Relaxed structures from a DFT study of an O vacancy near the interface of HfO2/SiO2 on Si(001)

They can include metastable forms and reference structures, such as a clean host or a free molecule. Learned potentials proposed many of the starting structures, and made any amorphous part.

A reaction's end (H5Hf33O129Si122, charge +1), relaxed in r2SCAN:
289
Lattice="10.8885 0 0 0 10.8885 0 1.0762 -0.3654 37.9438" pbc="T T T"
O 2.875 2.731 0.108
O 8.344 8.11 0.166
Si 4.05 3.861 0.278
Si 9.478 9.275 0.252
Si 1.613 1.737 0.404
Si 2.025 7.058 0.371
Si 4.128 9.389 0.399
Si 7.224 6.974 0.488
Si 7.533 1.803 0.551
Si 9.206 3.583 0.585
Si 0.266 8.16 1.53
Si 2.853 0.055 1.594
Si 5.698 2.787 1.636
Si 8.506 0.027 1.701
Si 3.051 5.47 1.71
Si 5.659 8.203 1.729
Si 0.127 2.774 1.838
Si 8.338 5.389 1.782
Si 4.298 1.382 2.96
Si 9.813 6.8 2.985
Si 1.559 9.539 2.986
Si 7.061 9.578 3.036
Si 6.957 4.107 3.143
Si 1.588 4.163 3.062
Si 4.372 6.809 3.116
Si 9.812 1.301 3.178
Si 5.659 0.035 4.372
Si 2.961 2.744 4.365
Si 8.38 2.712 4.427
Si 0.245 5.499 4.431
Si 2.944 8.196 4.373
Si 8.435 8.174 4.358
Si 0.288 -0.043 4.48
Si 5.679 5.473 4.52
Si 1.64 1.378 5.778
Si 7.014 1.37 5.772
Si 4.287 4.087 5.79
Si 9.766 4.098 5.764
Si 7.091 6.842 5.794
Si 1.603 6.854 5.773
Si 4.317 9.549 5.753
Si 9.769 9.505 5.784
Si 8.399 0.005 7.103
Si 0.25 2.736 7.122
Si 5.676 2.74 7.13
Si 2.948 5.479 7.123
Si 5.697 8.198 7.127
Si 2.986 0.025 7.152
Si 8.429 5.458 7.155
Si 0.242 8.17 7.155
Si 4.352 1.389 8.513
Si 9.755 1.368 8.469
Si 1.601 4.122 8.482
Si 7.041 4.089 8.496
Si 4.332 6.815 8.485
Si 9.783 6.816 8.528
Si 1.608 9.536 8.497
Si 7.065 9.554 8.493
Si 11.097 -0.008 9.828
Si 2.995 2.793 9.83
Si 5.734 0.036 9.856
Si 8.395 2.715 9.854
Si 5.689 5.454 9.857
Si 11.14 5.451 9.875
Si 2.991 8.184 9.854
Si 8.408 8.188 9.87
Si 1.604 1.393 11.075
Si 9.741 4.092 11.198
Si 1.625 6.821 11.218
Si 7.034 6.825 11.216
Si 4.398 9.547 11.186
Si 7.067 1.365 11.283
Si 4.359 4.111 11.269
Si 9.746 9.547 11.264
Si 3.011 0.093 12.396
Si 11.124 2.675 12.454
Si 3.008 5.515 12.609
Si 8.39 5.471 12.567
Si 5.729 8.201 12.619
Si 11.15 8.181 12.573
Si 8.371 -0.027 12.697
Si 5.719 2.734 12.656
Si 1.71 9.614 13.739
Si 1.599 4.043 13.762
Si 4.326 1.309 13.931
Si 9.825 1.343 13.928
Si 9.778 6.824 13.933
Si 7.066 4.128 14.018
Si 4.3 6.939 14.024
Si 7.049 9.489 14.16
Si 2.682 2.486 15.108
Si 10.987 5.203 15.084
Si 0.587 0.186 15.15
Si 8.781 2.991 15.198
Si 3.319 8.779 15.215
Si 5.138 10.4 15.245
Si 5.901 5.785 15.269
Si 8.285 7.85 15.465
O 1.604 1.373 15.642
O 9.892 4.109 15.704
O 7.102 6.769 15.789
H 0.876 5.843 16.17
O 8.238 2.227 16.545
O 3.158 3.19 16.504
O 11.211 10.237 16.546
H 5.403 -0.051 16.648
O 5.116 5.397 16.654
O 2.52 8.651 16.686
O 8.961 8.107 16.959
Si 1.322 9.388 17.514
O 6.555 3.633 17.913
Si 7.931 2.784 18.026
Si 2.67 3.398 18.019
O 10.115 5.956 18.024
O 1.146 3.994 18.089
Si 5.374 4.72 18.078
Si 9.841 7.546 18.204
O 11.269 8.308 18.273
O 9.304 3.518 18.536
O 2.035 10.344 18.622
O 3.902 4.279 18.657
Si 10.585 4.535 18.655
O 2.781 2.024 18.887
O 7.498 1.601 19.015
O 6.019 5.715 19.196
Si 2.08 0.738 19.596
O 9.042 7.776 19.639
O 11.447 1.255 19.885
O 6.666 10.178 19.982
O 10.843 4.786 20.232
Si 7.526 0.651 20.299
O 9.105 0.321 20.535
H 3.319 2.76 20.642
Si 6.489 5.318 20.691
O 2.862 0.458 20.979
O 7.932 4.682 21.007
Si 10.403 1.083 21.079
Si 9.221 8.061 21.225
O 5.404 4.294 21.337
Hf 6.022 8.869 21.26
O 6.424 6.761 21.441
O 3.22 3.005 21.582
O 3.233 5.76 21.586
O 10.378 9.044 21.585
O 7.016 1.309 21.677
Hf 9.794 4.548 21.812
O 10.057 2.493 21.895
O 4.183 8.223 21.927
Si 3.975 4.393 22.03
O 7.864 8.635 22.032
O 9.377 6.665 22.113
O 1.574 7.772 22.114
Si 3.007 7.18 22.33
O 11.094 0.363 22.366
O 5.367 10.302 22.566
Hf 3.173 1.001 22.899
Hf 0.704 9.296 23.115
O 11.306 4.889 23.217
Hf 7.569 6.652 23.276
O 2.613 9.961 23.408
Hf 6.514 0.842 23.538
O 1.674 2.138 23.532
O 3.764 4.414 23.669
O 6.43 5.033 23.732
Hf 10.463 1.651 23.942
O 8.83 4.905 23.92
O 8.44 2.032 24.034
O 3.313 7.102 24.009
O 5.865 7.583 24.028
Hf 4.481 9.116 24.063
Hf 1.816 3.982 24.414
O 11.435 7.877 24.622
O 10.693 -0.172 24.74
Hf 10.338 6.12 24.737
O 8.66 7.48 24.773
Hf 7.465 3.619 24.929
Hf 5.007 5.898 24.94
O 6.097 10.122 24.917
O 3.663 0.639 25.076
O 11.021 3.068 25.326
O 6.478 1.69 25.487
O 1.247 5.568 25.609
O 5.558 4.082 25.835
O 3.658 8.815 25.935
O 2.693 3.1 26.028
Hf 2.111 7.386 25.984
Hf 4.551 2.293 26.088
O 6.617 6.281 26.296
O 3.69 6.016 26.467
O 8.569 9.756 26.492
O 9.689 6.024 26.604
O 7.935 3.735 26.848
Hf 8.227 7.589 26.786
O 1.211 9.139 26.845
Hf 10.463 10.465 26.771
Hf 6.747 10.607 26.753
O 1.44 0.804 26.889
Hf 2.982 10.487 26.86
O 9.909 1.482 27.071
Hf 0.909 2.718 27.267
O 4.75 0.638 27.4
O 6.459 8.787 27.584
Hf 6.445 4.85 27.817
O 4.996 3.237 28.081
O 1.922 7.002 28.067
O 9.886 7.939 28.059
O 7.29 1.073 28.178
O 10.336 3.948 28.211
Hf 8.816 2.516 28.37
O 2.244 3.831 28.381
Hf 3.238 5.58 28.5
O 7.921 6.142 28.52
Hf 9.861 5.874 28.781
O 5.157 6.275 28.817
O 2.733 9.735 28.82
O 10.572 10.363 28.866
Hf 11.643 8.55 28.977
Hf 5.64 1.7 29.282
O 0.917 1.899 29.355
O 7.231 3.465 29.398
Hf 5.726 8.246 29.403
O 5.412 10.439 29.751
O 3.711 1.474 29.88
O 11.049 6.94 30.099
Hf 2.37 2.966 30.247
O 9.256 1.913 30.256
O 2.976 5.096 30.4
O 7.329 8.139 30.389
Hf 3.545 10.328 30.505
Hf 10.866 0.516 30.585
O 9.493 4.702 30.737
O 4.322 8.408 30.836
O 0.899 9.382 30.874
O 5.803 2.524 31.239
Hf 7.891 3.273 31.398
O 1.927 0.874 31.599
O 1.027 3.726 31.623
Si 7.681 8.396 31.95
Si 10.543 4.527 31.951
O 3.457 3.36 32.117
O 7.038 4.949 32.073
O 9.15 7.848 32.19
Hf 11.145 7.88 32.152
O 9.85 0.11 32.26
O 2.364 7.214 32.263
O 7.443 9.954 32.277
Si 4.808 2.596 32.539
Hf 2.488 5.192 32.48
O 7.77 1.708 32.587
O 11.204 5.83 32.625
O 3.186 9.836 32.661
O 6.465 7.603 32.779
Si 8.373 0.253 32.907
O 4.254 1.103 32.889
Si 2.735 0.478 32.988
O 9.732 3.596 33.041
O 4.695 5.947 32.953
Hf 4.03 7.951 32.969
Si 6.346 5.942 33.113
O 5.436 3.319 33.852
O 11.171 8.733 33.925
O 1.916 0.77 34.309
O 2.415 5.208 34.427
O 8.222 0.072 34.523
O 7.169 5.836 34.511
Si 9.965 3.437 34.713
O 3.387 7.626 34.807
O 11.493 2.876 35.035
O 8.764 2.509 35.221
O 9.239 7.471 35.223
O 3.472 2.547 35.307
O 9.625 4.915 35.256
Si 1.944 1.956 35.436
Si 5.099 2.802 35.387
Si 10.73 8.15 35.364
O 6.18 1.57 35.524
Si 8.475 6.061 35.474
Si 2.417 6.461 35.453
Si 7.793 1.243 35.557
O 11.798 6.987 35.715
O 5.436 3.821 36.61
O 10.799 9.238 36.591
O 1.861 1.273 36.899
O 2.857 5.9 36.906
O 8.168 0.785 37.045
O 7.868 5.991 36.973
H 5.853 9.591 37.129
H 10.761 3.636 37.193
O 4.125 7.884 37.858

A reaction's end (H5Hf33O129Si122, charge +1), relaxed in r2SCAN:
289
Lattice="10.8885 0 0 0 10.8885 0 1.0762 -0.3654 37.9438" pbc="T T T"
O 2.865 2.729 0.108
O 8.33 8.109 0.165
Si 4.044 3.853 0.282
Si 9.472 9.266 0.256
Si 1.605 1.732 0.406
Si 2.014 7.047 0.374
Si 4.111 9.383 0.401
Si 7.216 6.969 0.487
Si 7.524 1.797 0.553
Si 9.193 3.578 0.588
Si 0.252 8.147 1.536
Si 2.837 0.049 1.599
Si 5.686 2.776 1.64
Si 8.493 0.019 1.702
Si 3.04 5.461 1.714
Si 5.643 8.194 1.727
Si 0.114 2.766 1.838
Si 8.322 5.384 1.786
Si 4.28 1.377 2.965
Si 9.795 6.794 2.99
Si 1.54 9.533 2.99
Si 7.042 9.573 3.035
Si 6.938 4.102 3.146
Si 1.57 4.158 3.063
Si 4.355 6.806 3.119
Si 9.795 1.297 3.181
Si 5.639 0.028 4.375
Si 2.939 2.739 4.367
Si 8.36 2.707 4.431
Si 0.225 5.491 4.434
Si 2.924 8.191 4.377
Si 8.412 8.168 4.36
Si 5.657 5.468 4.523
Si 0.266 10.84 4.484
Si 1.616 1.375 5.781
Si 6.99 1.365 5.774
Si 4.261 4.084 5.793
Si 9.742 4.093 5.769
Si 1.578 6.849 5.776
Si 7.067 6.839 5.797
Si 4.294 9.545 5.757
Si 9.743 9.501 5.787
Si 8.37 0 7.108
Si 0.223 2.731 7.127
Si 5.646 2.735 7.132
Si 2.919 5.474 7.128
Si 5.671 8.193 7.132
Si 2.96 0.021 7.155
Si 8.401 5.454 7.158
Si 0.214 8.164 7.157
Si 4.321 1.387 8.519
Si 9.725 1.364 8.472
Si 1.57 4.119 8.489
Si 7.008 4.087 8.496
Si 4.302 6.813 8.488
Si 9.752 6.813 8.533
Si 1.577 9.534 8.496
Si 7.035 9.551 8.501
Si 11.064 -0.014 9.83
Si 2.961 2.789 9.838
Si 5.701 0.034 9.863
Si 8.358 2.712 9.851
Si 11.105 5.448 9.882
Si 5.655 5.45 9.859
Si 2.957 8.184 9.854
Si 8.376 8.183 9.877
Si 1.566 1.388 11.082
Si 9.696 4.088 11.198
Si 1.59 6.825 11.219
Si 6.995 6.821 11.222
Si 4.357 9.548 11.191
Si 7.034 1.365 11.287
Si 4.323 4.112 11.275
Si 9.714 9.544 11.27
Si 2.97 0.091 12.408
Si 11.072 2.667 12.451
Si 2.968 5.52 12.61
Si 8.345 5.463 12.574
Si 5.685 8.198 12.62
Si 11.116 8.179 12.584
Si 8.338 -0.028 12.7
Si 5.684 2.735 12.66
Si 1.543 4.047 13.74
Si 1.669 9.616 13.759
Si 4.287 1.317 13.936
Si 9.785 1.338 13.945
Si 9.736 6.817 13.932
Si 7.019 4.127 14.035
Si 4.254 6.944 14.034
Si 7.005 9.491 14.152
Si 2.639 2.513 15.09
Si 10.939 5.192 15.085
Si 0.559 0.197 15.175
Si 8.73 2.981 15.214
Si 3.285 8.791 15.234
Si 5.104 10.41 15.247
Si 5.849 5.789 15.284
Si 8.238 7.852 15.448
O 1.575 1.393 15.639
O 9.849 4.095 15.714
O 7.059 6.772 15.786
H 0.836 5.83 16.166
O 3.091 3.287 16.454
H 5.381 -0.045 16.649
O 8.178 2.216 16.561
O 11.195 10.265 16.583
O 5.061 5.435 16.675
O 2.504 8.684 16.715
O 8.92 8.124 16.934
Si 1.289 9.39 17.548
O 6.488 3.651 17.892
Si 7.849 2.787 18.033
Si 2.603 3.4 17.986
O 10.033 5.945 17.995
O 1.076 3.996 18.081
Si 5.298 4.724 18.088
Si 9.791 7.54 18.173
O 11.23 8.274 18.246
O 9.225 3.513 18.548
Si 10.514 4.53 18.636
O 2.688 1.955 18.695
O 3.829 4.269 18.655
O 1.953 10.301 18.72
O 7.383 1.632 19.048
O 5.935 5.705 19.224
Si 2.037 0.782 19.576
O 8.991 7.786 19.605
O 11.415 1.3 19.922
O 6.584 10.199 20.046
O 10.76 4.792 20.212
Si 7.466 0.669 20.32
O 9.054 0.333 20.477
Si 6.392 5.33 20.724
O 2.849 0.568 20.962
Si 10.335 1.088 21.073
O 7.826 4.682 21.06
Si 9.21 8.064 21.182
O 5.289 4.26 21.322
Hf 5.983 8.925 21.373
O 6.341 6.782 21.467
O 10.389 9.018 21.533
O 7.026 1.303 21.736
O 3.191 5.813 21.694
Hf 9.722 4.53 21.791
O 9.99 2.482 21.918
O 4.135 8.317 21.941
Si 3.879 4.412 22.025
O 7.867 8.645 22.028
O 9.349 6.663 22.066
O 2.913 3.154 22.168
O 1.546 7.776 22.172
O 10.948 0.327 22.373
Si 3.001 7.258 22.396
O 5.235 10.48 22.617
Hf 3.163 1.027 22.852
O 11.295 4.85 23.13
Hf 11.532 9.294 23.131
Hf 7.601 6.715 23.268
O 2.536 9.998 23.423
Hf 6.507 0.935 23.622
O 1.559 1.847 23.707
O 4.001 4.566 23.776
O 6.463 5.14 23.803
O 8.85 4.894 23.912
Hf 10.387 1.583 23.969
O 8.365 2.032 24.049
H 4.53 3.7 23.951
O 5.896 7.726 24.004
O 3.352 7.195 24.055
Hf 4.44 9.27 24.143
Hf 1.81 3.829 24.169
O 11.425 7.852 24.642
Hf 10.403 6.051 24.726
O 10.612 10.645 24.747
O 8.702 7.457 24.787
O 6.235 10.162 24.897
O 3.843 0.509 25.043
Hf 7.466 3.674 24.954
Hf 5.104 6.079 25.034
O 11.016 3.125 25.252
O 1.377 5.51 25.441
O 6.514 1.716 25.599
O 2.744 3.085 25.87
O 5.587 4.151 25.89
Hf 2.118 7.351 25.965
O 3.699 8.795 26.003
Hf 4.597 2.313 26.129
O 6.675 6.337 26.357
O 3.729 6.067 26.498
O 8.612 9.751 26.545
O 9.8 6.03 26.611
O 1.499 0.82 26.832
Hf 8.308 7.599 26.802
Hf 10.507 10.464 26.787
Hf 6.79 10.614 26.779
O 7.99 3.76 26.861
O 1.248 9.143 26.853
Hf 3.021 10.472 26.898
O 9.961 1.503 27.014
Hf 0.964 2.748 27.163
O 4.779 0.629 27.43
O 6.484 8.795 27.597
Hf 6.501 4.848 27.862
O 1.876 6.94 28.042
O 5.059 3.22 28.099
O 9.931 7.944 28.085
O 7.357 1.063 28.208
O 10.417 3.942 28.191
O 2.343 3.786 28.303
Hf 8.885 2.518 28.366
Hf 3.26 5.574 28.483
O 8 6.133 28.53
Hf 9.939 5.867 28.783
O 5.188 6.259 28.839
O 2.773 9.714 28.834
O 10.615 10.368 28.872
Hf 11.685 8.546 28.986
Hf 5.691 1.68 29.302
O 0.957 1.894 29.325
O 7.296 3.466 29.4
Hf 5.757 8.239 29.409
O 5.452 10.434 29.774
O 3.752 1.467 29.885
O 11.094 6.943 30.117
Hf 2.398 2.958 30.211
O 9.31 1.919 30.253
O 2.942 5.092 30.371
O 7.362 8.128 30.389
Hf 3.583 10.325 30.523
Hf 10.912 0.524 30.587
O 9.547 4.692 30.725
O 4.352 8.405 30.843
O 0.937 9.38 30.881
O 5.849 2.521 31.24
Hf 7.941 3.272 31.401
O 1.964 0.868 31.594
O 1.063 3.696 31.624
Si 10.588 4.511 31.946
Si 7.717 8.386 31.949
O 3.503 3.369 32.079
O 7.074 4.947 32.064
O 9.184 7.832 32.191
Hf 11.18 7.874 32.155
O 9.89 0.109 32.258
O 2.398 7.208 32.266
O 7.485 9.945 32.272
Si 4.841 2.6 32.53
Hf 2.521 5.182 32.474
O 7.808 1.699 32.577
O 11.247 5.815 32.618
O 3.224 9.836 32.671
O 6.497 7.597 32.779
Si 8.411 0.247 32.904
O 4.279 1.11 32.884
O 4.725 5.941 32.938
Si 2.764 0.479 32.99
O 9.756 3.594 33.033
Hf 4.059 7.944 32.978
Si 6.375 5.936 33.105
O 5.452 3.325 33.85
O 11.191 8.731 33.928
O 1.933 0.768 34.303
O 2.444 5.197 34.421
O 8.248 0.068 34.519
O 7.188 5.824 34.507
Si 9.982 3.434 34.71
O 3.413 7.61 34.811
O 11.509 2.875 35.03
O 8.778 2.507 35.211
O 9.643 4.912 35.25
O 9.254 7.464 35.22
O 3.487 2.54 35.301
Si 1.957 1.952 35.434
Si 5.114 2.799 35.383
Si 10.747 8.142 35.364
Si 7.808 1.24 35.549
O 6.196 1.566 35.508
Si 8.49 6.055 35.473
Si 2.435 6.448 35.452
O 11.815 6.976 35.702
O 5.443 3.81 36.614
O 10.81 9.223 36.596
O 1.864 1.269 36.894
O 2.86 5.885 36.907
O 8.173 0.785 37.04
O 7.876 5.982 36.968
H 5.832 9.588 37.13
H 10.743 3.628 37.193
O 4.105 7.88 37.86

A reaction's end (H5Hf33O129Si122, charge +1), relaxed in r2SCAN:
289
Lattice="10.8885 0 0 0 10.8885 0 1.0762 -0.3654 37.9438" pbc="T T T"
O 2.867 2.745 0.101
O 8.332 8.123 0.154
Si 9.469 9.285 0.25
Si 4.044 3.871 0.276
Si 1.61 1.744 0.398
Si 2.015 7.069 0.38
Si 4.116 9.4 0.397
Si 7.214 6.985 0.474
Si 7.523 1.81 0.556
Si 9.194 3.589 0.582
Si 0.251 8.169 1.531
Si 2.843 0.066 1.593
Si 5.686 2.795 1.635
Si 8.495 0.033 1.702
Si 3.042 5.478 1.711
Si 5.647 8.209 1.721
Si 0.118 2.779 1.828
Si 8.323 5.399 1.771
Si 4.284 1.393 2.958
Si 9.795 6.809 2.979
Si 1.544 9.55 2.983
Si 7.045 9.586 3.031
Si 6.942 4.12 3.137
Si 1.572 4.171 3.054
Si 4.36 6.82 3.114
Si 9.8 1.311 3.174
Si 5.642 0.043 4.366
Si 8.364 2.723 4.419
Si 2.941 2.753 4.359
Si 0.227 5.506 4.422
Si 2.927 8.206 4.368
Si 8.416 8.181 4.353
Si 0.272 -0.033 4.477
Si 5.663 5.481 4.517
Si 4.298 9.56 5.747
Si 1.621 1.389 5.774
Si 6.996 1.38 5.762
Si 4.266 4.096 5.784
Si 9.746 4.108 5.757
Si 1.581 6.862 5.764
Si 7.072 6.852 5.79
Si 9.749 9.515 5.777
Si 2.965 0.035 7.146
Si 8.375 0.015 7.094
Si 0.228 2.746 7.114
Si 5.65 2.744 7.122
Si 2.925 5.489 7.115
Si 8.407 5.466 7.149
Si 0.219 8.177 7.147
Si 5.675 8.207 7.121
Si 4.329 1.393 8.512
Si 9.73 1.378 8.457
Si 1.577 4.133 8.472
Si 7.01 4.1 8.481
Si 4.306 6.827 8.476
Si 9.758 6.826 8.523
Si 1.584 9.544 8.485
Si 7.041 9.565 8.486
Si 11.07 -0.003 9.813
Si 8.358 2.723 9.832
Si 2.97 2.804 9.82
Si 5.66 5.466 9.846
Si 2.964 8.196 9.846
Si 5.705 0.032 9.858
Si 11.119 5.464 9.867
Si 8.379 8.198 9.863
Si 1.579 1.397 11.055
Si 9.699 4.105 11.166
Si 1.602 6.838 11.212
Si 6.995 6.841 11.209
Si 4.368 9.542 11.199
Si 7.039 1.372 11.268
Si 4.327 4.129 11.259
Si 9.721 9.556 11.252
Si 2.983 0.104 12.391
Si 11.073 2.677 12.404
Si 8.362 5.491 12.541
Si 5.688 2.746 12.631
Si 2.982 5.537 12.608
Si 5.685 8.182 12.65
Si 11.124 8.195 12.569
Si 8.341 -0.023 12.681
Si 1.533 4.06 13.691
Si 1.687 9.626 13.739
Si 4.294 1.337 13.919
Si 9.798 1.351 13.897
Si 9.742 6.838 13.92
Si 7.036 4.146 13.975
Si 4.261 6.917 14.097
Si 7.016 9.502 14.151
Si 2.628 2.537 15.041
Si 0.562 0.213 15.135
Si 8.739 3.004 15.139
Si 10.946 5.204 15.056
Si 3.298 8.817 15.233
Si 5.116 10.434 15.234
Si 5.887 5.736 15.322
Si 8.243 7.857 15.452
O 1.578 1.409 15.606
O 9.85 4.108 15.667
O 7.062 6.777 15.773
H 0.837 5.832 16.148
O 3.058 3.377 16.373
O 8.139 2.234 16.453
O 11.163 10.269 16.53
H 5.387 -0.02 16.637
O 2.522 8.765 16.719
O 5.267 5.256 16.755
O 8.905 8.095 16.956
Si 1.252 9.412 17.515
Si 2.579 3.408 17.912
Si 7.915 2.649 17.99
O 10.042 5.92 18.037
O 6.441 3.322 18.098
O 1.077 4.038 18.061
Si 5.353 4.517 18.173
Si 9.809 7.511 18.17
O 11.245 8.238 18.178
O 2.578 1.909 18.486
O 9.223 3.498 18.452
O 3.829 4.17 18.646
Si 10.504 4.487 18.643
O 1.788 10.324 18.74
O 7.808 1.331 18.894
O 5.975 5.453 19.352
Si 1.944 0.85 19.5
O 9.075 7.765 19.634
O 11.363 1.459 19.953
O 6.832 10.056 19.974
O 10.71 4.626 20.242
Si 7.651 0.547 20.273
O 9.169 0.268 20.824
O 2.853 0.691 20.822
Si 6.391 5.097 20.874
O 7.837 4.458 21.186
Si 9.274 7.946 21.225
Hf 6.109 8.703 21.174
Si 10.49 1.076 21.252
O 6.965 1.368 21.494
O 5.276 4.092 21.549
O 6.374 6.6 21.526
O 3.306 5.773 21.728
O 10.356 8.973 21.691
Hf 9.744 4.43 21.878
O 4.234 8.288 21.917
O 7.907 8.455 22.023
O 9.392 6.533 22.067
O 1.639 7.783 22.117
O 11.506 0.279 22.249
O 10.049 2.362 22.224
Si 3.904 4.383 22.317
O 2.847 3.163 22.372
Si 3.082 7.232 22.373
O 5.86 10.029 22.601
Hf 2.66 1.037 22.749
H 4.619 1.18 22.816
Hf 0.728 9.241 23.144
O 11.298 4.874 23.198
Hf 6.466 0.956 23.339
Hf 7.628 6.682 23.321
O 2.676 9.974 23.427
O 6.387 5.159 23.787
O 1.319 1.996 23.923
O 3.84 4.662 23.963
O 8.815 4.867 23.955
O 3.403 7.278 24.047
Hf 4.568 9.231 24.014
O 8.2 1.957 24.203
O 5.974 7.717 24.172
Hf 1.832 3.931 24.273
Hf 10.257 1.738 24.413
O 5.757 2.402 24.559
O 11.445 7.841 24.644
O 10.561 -0.23 24.704
Hf 10.421 6.002 24.807
O 8.782 7.427 24.809
Hf 7.314 3.729 24.917
O 6.066 10.512 25.008
Hf 5.039 6.062 25.05
O 3.524 0.857 25.157
O 10.9 3.406 25.453
O 1.43 5.62 25.509
O 3.719 8.976 25.927
Hf 2.164 7.465 25.976
Hf 4.444 2.457 26.13
O 2.629 3.214 26.066
O 5.514 4.268 26.055
O 6.77 6.251 26.335
O 8.487 9.708 26.537
O 3.767 6.248 26.584
O 9.79 1.486 26.738
O 9.795 5.989 26.688
Hf 10.409 10.406 26.748
O 7.851 3.619 26.841
Hf 8.303 7.546 26.801
O 1.22 9.205 26.805
Hf 2.939 10.629 26.78
O 1.308 0.88 26.861
Hf 6.625 10.429 26.899
Hf 0.912 2.818 27.268
O 4.751 0.762 27.37
O 6.419 8.606 27.588
Hf 6.474 4.852 27.887
O 7.261 1.035 28.086
O 1.901 7.048 28.078
O 9.923 7.987 28.058
O 4.943 3.295 28.185
O 10.28 3.891 28.246
Hf 8.806 2.436 28.279
O 2.208 3.915 28.413
Hf 3.239 5.638 28.525
O 7.988 6.125 28.58
Hf 9.912 5.854 28.82
O 2.675 9.828 28.802
O 10.538 10.437 28.83
O 5.194 6.239 28.901
Hf 11.651 8.593 28.968
Hf 5.641 1.724 29.26
O 0.936 1.935 29.351
O 7.27 3.403 29.366
Hf 5.745 8.188 29.454
O 5.415 10.398 29.624
O 3.74 1.481 29.895
O 11.071 6.972 30.112
O 9.24 1.877 30.2
Hf 2.395 2.988 30.256
O 2.986 5.138 30.422
O 7.382 8.173 30.391
Hf 3.55 10.334 30.46
Hf 10.874 0.546 30.572
O 9.536 4.69 30.753
O 4.312 8.415 30.828
O 0.875 9.416 30.862
O 5.834 2.519 31.229
Hf 7.925 3.265 31.371
O 1.949 0.896 31.58
O 1.061 3.728 31.644
Si 10.576 4.528 31.976
O 7.047 4.948 32.036
Si 7.715 8.413 31.959
O 3.496 3.379 32.104
O 9.175 7.851 32.212
Hf 11.168 7.896 32.151
O 9.881 0.149 32.265
O 2.379 7.234 32.28
O 7.476 9.972 32.283
Si 4.84 2.605 32.532
Hf 2.521 5.208 32.493
O 7.799 1.728 32.586
O 11.231 5.84 32.631
O 3.2 9.852 32.638
O 6.484 7.612 32.758
Si 8.405 0.275 32.912
O 4.277 1.117 32.885
O 4.713 5.965 32.944
Si 2.756 0.495 32.968
Hf 4.04 7.974 32.985
O 9.758 3.597 33.054
Si 6.367 5.946 33.086
O 5.458 3.333 33.847
O 11.186 8.756 33.923
O 1.933 0.785 34.288
O 2.441 5.22 34.438
O 8.245 0.09 34.525
O 7.199 5.838 34.478
Si 9.983 3.445 34.727
O 3.406 7.638 34.817
O 11.51 2.885 35.04
O 8.777 2.524 35.234
O 9.252 7.483 35.212
O 3.486 2.555 35.297
O 9.644 4.928 35.258
Si 1.96 1.959 35.427
Si 5.113 2.814 35.381
Si 10.741 8.168 35.359
O 6.192 1.581 35.516
Si 8.489 6.073 35.461
Si 2.429 6.474 35.462
Si 7.804 1.256 35.561
O 11.811 7.006 35.707
O 5.441 3.831 36.608
O 10.8 9.25 36.59
O 1.873 1.269 36.885
O 2.854 5.909 36.915
O 8.167 0.789 37.048
O 7.864 6.008 36.952
H 5.838 9.602 37.124
H 10.744 3.635 37.187
O 4.109 7.898 37.86
